Relaxed point defects in Cs2HfO4 (C2/c)

Each is one defect in a periodic cell, named by the atoms that it adds and removes. Nearby atoms may have rearranged, and its site needn't be the most stable one. Unless it was free, the lattice is the bulk crystal's, which may come from another functional.

One Cs vacancy (Cs15Hf8O32, charge -1), loosely relaxed in r2SCAN:
55
Lattice="0.553 -8.5698 -5.7668 0.553 8.5698 -5.7668 11.274 0 -0.0055" pbc="T T T"
O 2.262 -0.431 -11.235
Cs 8.18 1.261 -10.222
Hf 12.179 0.565 -10.087
O 6.09 -1.638 -9.681
O 11.499 2.54 -9.726
O 10.791 -0.339 -8.881
O 7.772 -3.999 -8.46
O 2.003 0.271 -8.367
O 1.35 -2.637 -7.57
Cs 2.759 2.948 -7.636
O 7.043 1.696 -7.461
Hf 6.344 -4.841 -7.268
Cs 8.218 -1.261 -7.344
Cs 4.452 -1.024 -7.309
Hf 6.374 3.688 -7.275
Hf 11.934 -0.671 -7.191
Cs 2.662 -5.621 -7.148
Cs 10.145 3.004 -7.077
Cs 10.069 -5.595 -7.019
O 5.649 -6.79 -6.89
O 11.235 5.894 -6.877
O 11.32 -2.655 -6.799
O 5.746 1.757 -6.678
O 4.984 -3.834 -6.123
O 5.003 4.669 -6.101
O 10.552 0.249 -5.998
O 7.473 -4.526 -5.575
O 7.505 4.08 -5.587
O 1.79 -0.306 -5.492
O 0.956 -6.019 -4.757
O 6.751 -1.631 -4.668
O 1.088 2.556 -4.705
O 6.808 6.912 -4.733
Cs 2.274 5.321 -4.556
Cs 2.419 -2.931 -4.457
Cs 7.955 1.297 -4.487
Hf 6.073 -3.619 -4.381
Hf 6.106 4.958 -4.388
Hf 11.677 0.608 -4.306
Cs 9.835 -3.086 -4.174
Cs 9.828 5.495 -4.159
Cs 4.152 1.196 -4.142
O 5.437 -1.657 -3.908
O 11.056 2.589 -3.937
O 4.712 -4.576 -3.217
O 4.697 4.033 -3.226
O 10.268 -0.309 -3.139
O 7.233 -4.019 -2.708
O 1.5 0.232 -2.587
O 0.721 -2.684 -1.865
O 6.414 1.734 -1.871
Cs 7.62 -1.231 -1.63
Hf 11.359 -0.706 -1.434
Cs 3.86 -0.926 -0.914
O 9.96 0.212 -0.26

One Hf vacancy (Cs16Hf7O32, charge -2, atomic moments summing to 1.7 μB), loosely relaxed in r2SCAN:
55
Lattice="0.553 -8.5698 -5.7668 0.553 8.5698 -5.7668 11.274 0 -0.0055" pbc="T T T"
Cs 8.912 1.127 -10.239
Cs 4.396 1.134 -9.962
O 5.94 -1.698 -9.711
O 10.584 -0.588 -8.699
O 7.709 -4.045 -8.395
O 7.705 4.541 -8.381
O 2.18 0.235 -8.16
O 1.351 -2.642 -7.521
O 7.046 1.649 -7.543
Cs 2.573 -5.507 -7.373
Cs 8.189 -1.225 -7.375
Cs 2.524 3.026 -7.396
Hf 11.909 -0.638 -7.282
Hf 6.325 -4.971 -7.204
Hf 6.327 3.594 -7.201
Cs 10.091 3.104 -7.054
Cs 10.151 -5.497 -7.021
Cs 4.396 -1.256 -7.021
O 11.282 5.976 -6.857
O 5.744 1.614 -6.761
O 11.424 -2.659 -6.607
O 10.599 0.425 -6.063
O 4.933 -4.038 -6.031
O 4.933 4.516 -6.017
O 2.072 8.066 -5.752
O 7.437 -4.649 -5.502
O 1.82 -0.277 -5.456
O 7.438 3.989 -5.506
O 1.005 -5.587 -4.668
O 6.71 -1.744 -4.698
O 1.063 2.702 -4.724
O 6.696 6.873 -4.713
Cs 8.027 1.245 -4.472
Cs 2.29 -2.889 -4.411
Cs 2.24 5.634 -4.426
Hf 6.045 -3.723 -4.329
Hf 0.433 0.678 -4.347
Hf 6.042 4.907 -4.324
Cs 9.785 -2.924 -4.218
Cs 4.115 1.24 -4.178
Cs 9.831 5.573 -4.234
O 11.135 -5.567 -3.973
O 5.386 -1.744 -3.959
O 11.045 2.677 -3.934
O 10.345 -0.34 -3.289
O 4.665 -4.646 -3.14
O 4.657 3.99 -3.133
O 1.536 0.392 -2.644
O 0.663 -2.679 -1.988
O 6.368 1.626 -1.901
Cs 7.704 -1.228 -1.624
Hf 0.157 -0.601 -1.404
Cs 3.894 -1.239 -1.289
O 5.066 1.643 -1.119
O 9.92 0.315 -0.587

One Hf vacancy (Cs16Hf7O32, charge -4), loosely relaxed in r2SCAN:
55
Lattice="0.553 -8.5698 -5.7668 0.553 8.5698 -5.7668 11.274 0 -0.0055" pbc="T T T"
Cs 3.974 1.129 -10.072
Cs 9.3 1.171 -10.119
O 5.942 -1.674 -9.708
O 5.236 3.872 -8.915
O 10.577 -0.732 -8.631
O 7.718 -4.03 -8.399
O 7.698 4.55 -8.37
O 2.215 0.25 -8.07
Cs 2.391 3.028 -7.587
O 1.436 -2.623 -7.501
O 7.104 1.662 -7.445
Cs 2.562 -5.436 -7.29
Cs 8.18 -1.191 -7.35
Hf 11.961 -0.625 -7.262
Hf 6.337 -4.979 -7.227
Hf 6.328 3.592 -7.199
Cs 10.139 3.179 -7.139
Cs 4.365 -1.242 -6.995
Cs 10.307 -5.508 -6.864
O 11.158 5.981 -6.89
O 5.806 1.617 -6.658
O 11.51 -2.684 -6.589
O 4.961 -4.03 -6.052
O 10.65 0.54 -6.107
O 4.944 4.532 -6.02
O 2.075 7.832 -5.805
O 7.414 -4.694 -5.504
O 7.44 4.027 -5.506
O 1.777 -0.378 -5.326
O 1.099 -5.558 -4.788
O 6.715 -1.767 -4.68
O 1.086 2.706 -4.724
O 6.699 6.9 -4.71
Cs 2.226 -2.994 -4.357
Cs 8.084 1.308 -4.444
Cs 2.231 5.531 -4.435
Hf 6.044 -3.749 -4.326
Cs 9.797 -2.96 -4.278
Hf 0.424 0.674 -4.331
Hf 6.048 4.939 -4.323
Cs 4.034 1.305 -4.213
Cs 9.853 5.516 -4.204
O 11.122 -5.451 -3.966
O 5.372 -1.769 -3.973
O 11.054 2.713 -3.954
O 10.336 -0.37 -3.346
O 4.661 4.021 -3.148
O 1.464 0.518 -2.562
O 0.53 -2.703 -2.031
O 6.312 1.62 -2.005
Cs 7.726 -1.221 -1.635
Hf 0.135 -0.618 -1.399
Cs 3.903 -1.212 -1.328
O 5.014 1.656 -1.218
O 9.89 0.283 -0.606

One Hf vacancy (Cs16Hf7O32, charge -1, atomic moments summing to 0.8 μB), loosely relaxed in r2SCAN:
55
Lattice="0.553 -8.5698 -5.7668 0.553 8.5698 -5.7668 11.274 0 -0.0055" pbc="T T T"
Cs 8.773 1.184 -10.239
Cs 4.528 1.176 -9.936
O 5.931 -1.72 -9.707
O 10.56 -0.502 -8.723
O 7.716 -4.05 -8.394
O 7.705 4.564 -8.371
O 2.129 0.201 -8.123
O 7.028 1.665 -7.606
O 1.272 -2.699 -7.53
Cs 8.105 -1.233 -7.388
Cs 2.531 3.056 -7.4
Cs 2.6 -5.597 -7.333
Hf 11.781 -0.72 -7.26
Hf 6.335 -4.964 -7.194
Hf 6.316 3.606 -7.205
Cs 10.064 3.041 -7.075
Cs 10.143 -5.44 -7.019
Cs 4.415 -1.284 -7.022
O 11.361 5.934 -6.861
O 5.67 -6.93 -6.822
O 5.729 1.614 -6.822
O 11.351 -2.68 -6.604
O 4.936 -4.034 -6.018
O 4.919 4.494 -6.001
O 10.495 0.205 -5.924
O 2.1 8.195 -5.78
O 1.826 -0.109 -5.653
O 7.443 -4.6 -5.495
O 7.435 3.975 -5.509
O 0.98 -5.536 -4.659
O 6.701 -1.709 -4.699
O 1.035 2.686 -4.749
O 6.683 6.853 -4.713
Cs 7.968 1.244 -4.461
Cs 2.338 -2.852 -4.448
Hf 0.428 0.702 -4.359
Cs 2.256 5.657 -4.428
Hf 6.044 -3.689 -4.316
Hf 6.035 4.879 -4.315
Cs 9.741 -2.856 -4.185
Cs 4.172 1.24 -4.203
Cs 9.801 5.564 -4.237
O 11.106 -5.529 -3.97
O 5.386 -1.712 -3.948
O 11.049 2.651 -3.914
O 4.656 -4.604 -3.133
O 10.308 -0.145 -3.098
O 4.649 3.972 -3.114
O 1.648 0.157 -2.827
O 0.762 -2.696 -1.974
O 6.414 1.634 -1.844
Cs 7.679 -1.258 -1.62
Hf 0.336 -0.694 -1.468
Cs 3.976 -1.265 -1.279
O 10.017 0.277 -0.607

One Hf vacancy (Cs16Hf7O32, charge -3, atomic moments summing to 0.8 μB), relaxed in r2SCAN:
55
Lattice="0.553 -8.5698 -5.7668 0.553 8.5698 -5.7668 11.274 0 -0.0055" pbc="T T T"
Cs 9.105 1.119 -10.189
Cs 4.149 1.095 -10.005
O 5.944 -1.697 -9.712
O 5.23 3.889 -8.909
O 10.58 -0.677 -8.646
O 7.71 -4.044 -8.398
O 7.71 4.535 -8.379
O 2.192 0.324 -8.064
O 1.435 -2.6 -7.503
O 7.08 1.652 -7.485
Cs 2.558 -5.427 -7.374
Cs 8.181 -1.223 -7.357
Cs 2.515 3.038 -7.382
Hf 11.961 -0.602 -7.276
Hf 6.323 -4.982 -7.223
Hf 6.337 3.591 -7.2
Cs 10.155 -5.501 -7.051
Cs 10.121 3.172 -7.057
Cs 4.372 -1.242 -7
O 11.184 6.001 -6.906
O 5.778 1.615 -6.703
O 11.513 -2.705 -6.589
O 10.65 0.533 -6.102
O 4.944 -4.046 -6.04
O 4.943 4.518 -6.022
O 2.079 7.901 -5.791
O 7.422 -4.677 -5.511
O 7.451 4.005 -5.508
O 1.778 -0.379 -5.332
O 1 -5.614 -4.691
O 6.712 -1.762 -4.691
O 1.078 2.719 -4.718
O 6.702 6.876 -4.712
Cs 8.037 1.261 -4.479
Cs 2.288 -2.938 -4.38
Cs 2.24 5.597 -4.426
Hf 6.048 -3.742 -4.326
Cs 9.781 -2.927 -4.266
Hf 0.425 0.678 -4.333
Hf 6.048 4.909 -4.326
Cs 4.085 1.253 -4.18
Cs 9.845 5.577 -4.229
O 11.14 -5.563 -3.982
O 5.38 -1.764 -3.966
O 11.05 2.72 -3.947
O 10.34 -0.375 -3.344
O 4.65 4.002 -3.145
O 1.472 0.515 -2.575
O 0.556 -2.721 -2.042
O 6.34 1.619 -1.961
Cs 7.727 -1.226 -1.652
Hf 0.145 -0.592 -1.393
Cs 3.915 -1.234 -1.306
O 5.038 1.642 -1.18
O 9.923 0.362 -0.619

One Hf vacancy (Cs16Hf7O32, charge +1, atomic moments summing to 0.8 μB), loosely relaxed in r2SCAN:
55
Lattice="0.553 -8.5698 -5.7668 0.553 8.5698 -5.7668 11.274 0 -0.0055" pbc="T T T"
Cs 8.625 1.215 -10.271
Cs 4.637 1.197 -9.927
O 5.942 -1.714 -9.717
O 10.531 -0.467 -8.689
O 7.711 -4.068 -8.406
O 7.723 4.595 -8.389
O 1.39 -2.581 -7.609
O 7.09 1.69 -7.629
Cs 2.626 3.226 -7.495
Cs 7.97 -1.234 -7.411
Cs 2.575 -5.563 -7.292
Hf 6.302 -4.957 -7.206
Hf 11.62 -0.799 -7.219
Hf 6.36 3.618 -7.214
Cs 4.393 -1.311 -7.085
O 1.93 0.489 -7.119
Cs 10.088 3.031 -7.125
Cs 10.032 -5.337 -6.948
O 5.783 1.604 -6.864
O 5.602 -6.9 -6.8
O 11.266 5.995 -6.803
O 11.493 -2.793 -6.674
O 4.925 -3.998 -6.03
O 4.939 4.484 -6.015
O 10.493 -0.087 -5.677
O 1.953 -0.029 -5.701
O 2.138 8.113 -5.739
O 7.425 -4.593 -5.51
O 7.469 4.001 -5.521
O 1.012 2.622 -4.801
O 0.989 -5.597 -4.651
O 6.701 -1.675 -4.709
O 6.701 6.861 -4.71
Cs 2.398 -2.911 -4.466
Cs 7.867 1.301 -4.46
Cs 2.324 5.469 -4.472
Hf 6.05 -3.653 -4.331
Hf 0.417 0.724 -4.327
Hf 6.05 4.885 -4.33
Cs 9.694 -2.898 -4.194
Cs 4.249 1.3 -4.21
Cs 9.77 5.475 -4.186
O 11.073 -5.603 -4.024
O 5.382 -1.679 -3.967
O 11.102 2.627 -3.864
O 4.683 -4.6 -3.144
O 4.639 3.993 -3.132
O 1.612 -0.092 -2.982
O 10.156 -0.024 -2.952
O 0.606 -2.797 -1.972
O 6.351 1.613 -1.809
Cs 7.706 -1.294 -1.576
O 10.184 0.497 -1.535
Hf 0.49 -0.799 -1.435
Cs 4.128 -1.256 -1.259

One O vacancy (Cs16Hf8O31, charge +2), loosely relaxed in r2SCAN:
55
Lattice="0.553 -8.5698 -5.7668 0.553 8.5698 -5.7668 11.274 0 -0.0055" pbc="T T T"
O 2.353 -0.165 -11.404
Cs 8.425 1.224 -10.306
Hf 12.232 0.659 -10.158
Cs 4.744 1.235 -9.912
O 5.978 -1.665 -9.685
O 11.555 2.569 -9.64
O 10.799 -0.337 -8.923
O 2.116 0.113 -8.481
O 7.702 -4 -8.41
O 7.703 4.541 -8.4
O 6.939 1.653 -7.576
O 1.643 -2.671 -7.472
Hf 11.985 -0.844 -7.492
Cs 8.16 -1.306 -7.449
Cs 2.551 3.065 -7.39
Cs 2.638 -5.506 -7.23
Hf 6.313 -4.922 -7.218
Hf 6.282 3.639 -7.219
Cs 9.989 -5.552 -7.068
Cs 4.556 -1.311 -7.089
Cs 9.974 3.031 -7.118
O 11.498 -2.806 -6.94
O 11.231 5.972 -6.893
O 5.631 -6.889 -6.849
O 5.627 1.671 -6.814
O 4.929 -4.001 -6.025
O 4.897 4.567 -6.029
O 11.537 0.105 -5.846
O 7.436 -4.576 -5.525
O 7.407 3.976 -5.522
O 6.719 -1.689 -4.762
O 1.001 -5.949 -4.688
O 6.709 6.883 -4.721
O 1.112 2.779 -4.554
Cs 7.75 1.259 -4.495
Cs 2.351 5.544 -4.497
Cs 2.356 -3.026 -4.426
Hf 6.049 -3.646 -4.336
Hf 6.024 4.919 -4.339
Cs 9.679 5.499 -4.335
Cs 9.763 -3.051 -4.212
Hf 11.599 0.9 -4.063
Cs 4.158 1.35 -4.133
O 5.41 -1.651 -3.996
O 11.057 2.858 -3.828
O 4.629 -4.547 -3.151
O 4.634 4.017 -3.141
O 10.174 0.069 -2.999
O 1.552 0.15 -2.767
O 0.665 -2.603 -1.959
O 6.358 1.667 -1.893
Cs 7.591 -1.233 -1.65
Hf 11.355 -0.667 -1.432
Cs 3.92 -1.228 -1.277
O 9.967 0.168 -0.181

One O vacancy (Cs16Hf8O31, charge -2), loosely relaxed in r2SCAN:
55
Lattice="0.553 -8.5698 -5.7668 0.553 8.5698 -5.7668 11.274 0 -0.0055" pbc="T T T"
Cs 8.583 1.205 -10.327
Hf 1.015 0.592 -10.102
Cs 4.666 1.25 -9.952
O 5.876 -1.665 -9.797
O 11.636 2.58 -9.665
O 10.856 -0.402 -9.074
O 7.632 -3.943 -8.41
O 2.081 0.184 -8.448
O 7.723 4.548 -8.359
O 6.986 1.692 -7.628
Cs 8.15 -1.231 -7.423
Hf 11.885 -1.076 -7.38
Cs 2.545 2.895 -7.387
Cs 2.582 -5.278 -7.306
Hf 6.329 -4.913 -7.202
Cs 4.507 -1.247 -7.17
Hf 6.293 3.639 -7.213
O 10.535 -2.477 -7.141
Cs 10.093 2.986 -7.088
Cs 10.083 -5.383 -7.05
O 2.066 -2.332 -7.011
O 5.67 1.667 -6.872
O 11.271 5.957 -6.874
O 5.689 -6.894 -6.785
O 4.871 4.578 -6.065
O 4.975 -3.994 -6.007
O 11.371 0.158 -5.905
O 1.812 8.231 -5.551
O 7.459 -4.597 -5.504
O 7.344 3.968 -5.485
O 6.631 6.881 -4.795
O 1.096 -5.963 -4.695
O 6.725 -1.691 -4.653
O 1.831 2.33 -4.747
Cs 2.151 5.339 -4.574
Cs 7.908 1.262 -4.389
Hf 6.096 -3.665 -4.312
Cs 2.396 -2.995 -4.323
Cs 9.891 -2.911 -4.3
Hf 5.953 4.917 -4.345
Cs 9.629 5.43 -4.26
Hf 11.639 1.156 -4.19
Cs 4.213 1.235 -4.095
O 10.358 2.593 -4.013
O 5.421 -1.711 -3.877
O 4.677 -4.595 -3.175
O 10.248 -0.244 -3.135
O 4.618 3.983 -3.127
O 1.483 0.414 -2.587
O 0.732 -2.609 -1.901
O 6.435 1.684 -1.8
Cs 7.702 -1.244 -1.648
Hf 11.352 -0.606 -1.508
Cs 3.8 -1.202 -1.222
O 10.021 0.329 -0.298

One O vacancy (Cs16Hf8O31, charge -4, atomic moments summing to 1.7 μB), relaxed in r2SCAN:
55
Lattice="0.553 -8.5698 -5.7668 0.553 8.5698 -5.7668 11.274 0 -0.0055" pbc="T T T"
O 2.369 -0.231 -11.27
O 7.161 -1.602 -10.455
Cs 8.507 1.171 -10.304
Hf 12.234 0.619 -10.042
Cs 4.726 1.242 -9.894
O 5.851 -1.689 -9.697
O 10.821 -0.27 -8.9
O 7.699 4.663 -8.366
O 7.685 -3.847 -8.344
O 2.067 0.297 -8.346
O 1.678 -2.512 -7.705
O 6.978 1.753 -7.618
Cs 2.571 -5.501 -7.449
Cs 2.602 3.019 -7.397
Cs 8.229 -1.241 -7.303
Hf 6.306 -5.31 -7.2
Hf 11.952 -0.786 -7.173
Hf 6.334 3.742 -7.203
Cs 4.39 -1.271 -7.081
Cs 10.046 -5.509 -7.041
Cs 10.12 3 -6.969
O 5.686 1.749 -6.821
O 11.395 5.91 -6.794
O 5.002 -6.698 -6.697
O 10.891 -2.487 -6.738
O 4.937 -3.844 -6.057
O 10.588 0.346 -6.058
O 4.962 4.675 -6.057
O 7.453 4.043 -5.49
O 7.338 -4.761 -5.409
O 1.748 -0.427 -5.445
O 1.443 2.446 -4.826
O 6.757 -1.684 -4.707
Cs 2.209 -3.144 -4.621
Cs 2.358 5.443 -4.556
Cs 7.948 1.289 -4.469
Hf 6.001 -3.652 -4.403
Hf 11.66 0.744 -4.352
O 11.605 -6.014 -4.236
Cs 4.082 1.198 -4.192
Hf 6.082 4.921 -4.239
Cs 9.774 -3.147 -4.109
Cs 9.84 5.462 -4.028
O 5.456 -1.621 -3.93
O 10.634 2.485 -3.941
O 4.647 -4.553 -3.157
O 4.747 3.805 -3.233
O 10.303 -0.39 -3.149
O 1.48 0.331 -2.59
O 7.034 1.834 -1.871
O 0.862 -2.607 -1.817
Cs 7.651 -1.084 -1.672
Hf 11.401 -0.64 -1.457
Cs 3.881 -1.035 -1.251
O 10.006 0.215 -0.248

One O vacancy (Cs16Hf8O31, charge +1, atomic moments summing to 0.8 μB), loosely relaxed in r2SCAN:
55
Lattice="0.553 -8.5698 -5.7668 0.553 8.5698 -5.7668 11.274 0 -0.0055" pbc="T T T"
O 2.35 -0.236 -11.34
Cs 8.452 1.257 -10.307
Hf 12.246 0.638 -10.162
Cs 4.737 1.258 -9.908
O 5.978 -1.62 -9.666
O 11.588 2.58 -9.658
O 10.806 -0.376 -8.952
O 7.695 -3.949 -8.395
O 2.094 0.168 -8.414
O 7.695 4.592 -8.385
O 6.966 1.705 -7.593
Hf 11.967 -0.841 -7.478
O 1.742 -2.615 -7.4
Cs 8.161 -1.246 -7.422
Cs 2.55 3.031 -7.39
Cs 2.642 -5.531 -7.288
Hf 6.321 -4.892 -7.202
Hf 6.282 3.679 -7.207
Cs 10.023 -5.531 -7.063
Cs 4.515 -1.326 -7.119
Cs 9.993 3.004 -7.115
O 11.563 -2.852 -7.031
O 11.25 5.935 -6.892
O 5.662 -6.861 -6.8
O 5.648 1.696 -6.841
O 4.927 -3.991 -6.009
O 4.893 4.613 -6.023
O 11.359 0.038 -5.86
O 7.444 -4.526 -5.514
O 7.388 4.019 -5.509
O 6.674 -1.65 -4.764
O 1.04 -5.973 -4.7
O 6.709 6.925 -4.703
O 1.594 2.446 -4.616
Cs 2.268 5.398 -4.549
Cs 2.342 -3.064 -4.412
Cs 7.827 1.324 -4.444
Hf 6.047 -3.616 -4.324
Hf 6.013 4.961 -4.329
Cs 9.677 5.442 -4.344
Cs 9.788 -2.984 -4.187
Hf 11.564 0.973 -4.118
Cs 4.174 1.331 -4.139
O 10.544 2.645 -4.056
O 5.373 -1.64 -3.982
O 4.633 -4.529 -3.145
O 4.642 4.054 -3.121
O 10.181 -0.089 -3.019
O 1.497 0.217 -2.681
O 0.695 -2.619 -1.944
O 6.388 1.701 -1.844
Cs 7.604 -1.198 -1.637
Hf 11.358 -0.671 -1.459
Cs 3.864 -1.191 -1.262
O 9.98 0.227 -0.2

One O vacancy (Cs16Hf8O31, charge -1, atomic moments summing to 0.8 μB), loosely relaxed in r2SCAN:
55
Lattice="0.553 -8.5698 -5.7668 0.553 8.5698 -5.7668 11.274 0 -0.0055" pbc="T T T"
Cs 8.523 1.214 -10.316
Hf 1.003 0.606 -10.161
Cs 4.704 1.239 -9.938
O 5.916 -1.649 -9.737
O 11.658 2.585 -9.675
O 10.81 -0.34 -9.053
O 2.078 0.158 -8.455
O 7.661 -3.942 -8.398
O 7.712 4.547 -8.36
O 6.975 1.669 -7.611
Cs 8.193 -1.267 -7.391
Hf 11.885 -0.861 -7.434
Cs 2.55 2.892 -7.361
Cs 2.618 -5.39 -7.339
Hf 6.337 -4.911 -7.198
Cs 4.458 -1.327 -7.152
Hf 6.286 3.631 -7.205
O 10.78 -2.527 -7.103
O 1.865 -2.387 -7.069
Cs 10.056 2.996 -7.095
Cs 10.065 -5.437 -7.032
O 5.647 1.652 -6.877
O 11.289 5.944 -6.895
O 5.69 -6.886 -6.775
O 4.962 -4.003 -6.001
O 11.284 0.293 -5.969
O 4.886 4.586 -6.049
O 1.808 8.253 -5.566
O 7.461 -4.566 -5.504
O 7.358 3.977 -5.494
O 6.661 6.897 -4.751
O 1.113 -5.986 -4.713
O 6.702 -1.684 -4.685
O 1.829 2.339 -4.744
Cs 2.169 5.302 -4.586
Cs 7.913 1.28 -4.396
Hf 6.083 -3.658 -4.308
Cs 2.38 -3.088 -4.306
Hf 5.98 4.931 -4.336
Cs 9.662 5.416 -4.292
Cs 9.877 -2.957 -4.225
Hf 11.627 1.193 -4.19
Cs 4.218 1.238 -4.094
O 10.366 2.623 -3.957
O 5.396 -1.704 -3.911
O 4.668 -4.593 -3.162
O 10.258 -0.246 -3.161
O 4.636 4.012 -3.114
O 1.474 0.417 -2.602
O 0.751 -2.604 -1.918
O 6.434 1.684 -1.791
Cs 7.68 -1.242 -1.644
Hf 11.361 -0.619 -1.538
Cs 3.814 -1.193 -1.218
O 10.019 0.305 -0.295

One O vacancy (Cs16Hf8O31, charge -3, atomic moments summing to 2.5 μB), loosely relaxed in r2SCAN:
55
Lattice="0.553 -8.5698 -5.7668 0.553 8.5698 -5.7668 11.274 0 -0.0055" pbc="T T T"
O 2.367 -0.187 -11.279
Cs 8.482 1.213 -10.286
Hf 12.216 0.629 -10.039
Cs 4.695 1.232 -9.913
O 5.907 -1.667 -9.712
O 10.807 -0.263 -8.892
O 7.686 -3.945 -8.369
O 2.069 0.289 -8.358
O 7.7 4.622 -8.383
O 1.674 -2.521 -7.692
O 6.98 1.716 -7.616
Cs 2.558 -5.503 -7.481
Cs 2.582 3.008 -7.391
Cs 8.254 -1.245 -7.296
Hf 6.311 -5.078 -7.207
Hf 11.951 -0.781 -7.174
Hf 6.333 3.693 -7.205
Cs 4.365 -1.278 -7.081
Cs 10.048 -5.516 -7.02
Cs 10.145 3.002 -6.962
O 5.25 -6.774 -6.773
O 5.681 1.711 -6.83
O 11.395 5.93 -6.788
O 10.895 -2.494 -6.741
O 4.932 -3.958 -6.037
O 10.587 0.346 -6.047
O 4.958 4.633 -6.046
O 7.397 -4.625 -5.461
O 1.76 -0.416 -5.453
O 7.449 4.027 -5.504
O 1.45 2.463 -4.799
O 6.695 -1.669 -4.706
O 6.668 6.938 -4.704
Cs 2.191 -3.145 -4.617
Cs 2.323 5.473 -4.556
Cs 7.985 1.274 -4.462
Hf 6.017 -3.643 -4.359
Hf 11.675 0.751 -4.351
Hf 6.065 4.935 -4.291
O 11.589 -6.004 -4.248
Cs 4.11 1.231 -4.189
Cs 9.811 -3.13 -4.1
Cs 9.86 5.464 -4.028
O 5.392 -1.655 -3.929
O 10.648 2.488 -3.9
O 4.686 3.945 -3.188
O 4.652 -4.572 -3.148
O 10.303 -0.366 -3.143
O 1.495 0.333 -2.591
O 0.862 -2.589 -1.808
O 6.812 1.785 -1.822
Cs 7.674 -1.162 -1.629
Hf 11.4 -0.624 -1.456
Cs 3.849 -1.136 -1.3
O 9.992 0.229 -0.249

One O vacancy (Cs16Hf8O31, charge -5, atomic moments summing to 0.8 μB), loosely relaxed in r2SCAN:
55
Lattice="0.553 -8.5698 -5.7668 0.553 8.5698 -5.7668 11.274 0 -0.0055" pbc="T T T"
O 2.363 -0.19 -11.263
Cs 8.561 1.152 -10.291
Hf 12.229 0.621 -9.986
Cs 4.722 1.241 -9.89
O 5.833 -1.694 -9.731
O 10.864 -0.418 -8.941
O 7.7 4.664 -8.353
O 7.655 -3.855 -8.342
O 2.059 0.4 -8.328
O 1.932 -2.442 -7.733
O 6.983 1.764 -7.619
Cs 2.573 -5.446 -7.542
Cs 2.568 3.031 -7.4
Cs 8.23 -1.222 -7.276
Hf 6.305 -5.321 -7.198
Hf 11.945 -1.002 -7.169
Hf 6.33 3.745 -7.201
Cs 4.371 -1.255 -7.108
Cs 10.057 -5.463 -7.002
Cs 10.153 3.006 -6.997
O 5.692 1.756 -6.817
O 11.402 5.944 -6.789
O 4.992 -6.702 -6.7
O 10.655 -2.426 -6.684
O 4.97 -3.847 -6.06
O 10.621 0.435 -6.096
O 4.954 4.675 -6.065
O 7.439 4.038 -5.48
O 7.338 -4.797 -5.393
O 1.702 -0.547 -5.395
O 1.486 2.417 -4.83
Cs 2.23 -3.208 -4.679
O 6.773 -1.686 -4.664
O 6.598 6.959 -4.709
Cs 2.325 5.489 -4.552
Cs 7.986 1.308 -4.461
Hf 6.02 -3.658 -4.4
Hf 11.659 0.727 -4.399
O 11.456 -6.01 -4.185
Cs 4.065 1.164 -4.216
Hf 6.059 4.912 -4.239
Cs 9.81 -3.118 -4.116
Cs 9.804 5.422 -4.005
O 5.465 -1.633 -3.9
O 10.677 2.51 -3.921
O 4.656 -4.558 -3.164
O 10.297 -0.359 -3.157
O 4.744 3.766 -3.246
O 1.489 0.348 -2.587
O 7.043 1.828 -1.862
O 0.862 -2.569 -1.823
Cs 7.673 -1.084 -1.67
Hf 11.401 -0.6 -1.461
Cs 3.858 -1.031 -1.258
O 10.004 0.239 -0.257

One interstitial Cs atom (Cs17Hf8O32, charge +1), loosely relaxed in r2SCAN:
57
Lattice="0.553 -8.5698 -5.7668 0.553 8.5698 -5.7668 11.274 0 -0.0055" pbc="T T T"
O 2.355 -0.328 -11.276
O 7.131 -1.667 -10.327
Hf 1.065 0.728 -10.113
Cs 9.99 -2.571 -9.763
Cs 4.813 1.151 -9.836
O 11.827 2.743 -9.654
O 5.8 -1.725 -9.612
O 10.86 -0.077 -8.966
O 5.175 3.932 -8.846
O 2.134 0.225 -8.414
Cs 9.366 2.254 -8.372
O 7.658 -3.933 -8.288
O 7.648 4.547 -8.315
O 0.955 -2.588 -7.594
O 6.875 1.643 -7.461
O 1.003 5.881 -7.377
Cs 2.724 2.961 -7.339
Cs 2.721 -5.708 -7.205
Hf 6.298 -4.948 -7.184
Cs 8.054 -1.197 -7.191
Hf 11.932 -0.512 -7.232
Cs 10.205 -5.295 -7.081
Hf 6.271 3.649 -7.105
Cs 4.385 -1.251 -6.897
O 10.884 6.23 -6.889
O 10.939 -2.333 -6.846
O 5.557 1.69 -6.737
O 10.679 -8.025 -6.09
O 10.753 0.701 -6.083
O 4.919 -4.035 -6.004
O 4.888 4.596 -5.969
Cs 10.836 3.709 -5.941
O 1.803 -0.422 -5.529
O 7.371 -4.824 -5.399
O 7.394 4.001 -5.415
Cs 7.824 -7.764 -5.273
O 6.677 -1.801 -4.721
O 1.306 -5.923 -4.63
Cs 8.041 1.352 -4.465
Cs 2.298 -3.059 -4.363
Hf 6.003 -3.775 -4.287
Hf 0.561 0.585 -4.282
O 1.462 2.501 -4.33
Hf 5.971 4.906 -4.25
Cs 2.29 5.614 -4.185
Cs 9.848 -3.086 -4.14
Cs 4.219 1.191 -4.11
O 5.389 -1.783 -3.927
O 11.439 2.54 -3.557
O 10.349 -0.265 -3.23
O 4.615 3.965 -3.096
O 1.63 0.038 -2.63
Cs 7.674 -1.384 -1.991
O 6.35 1.673 -2.021
Hf 11.385 -0.592 -1.444
Cs 3.867 -1.271 -1.215
O 5.077 1.62 -1.201
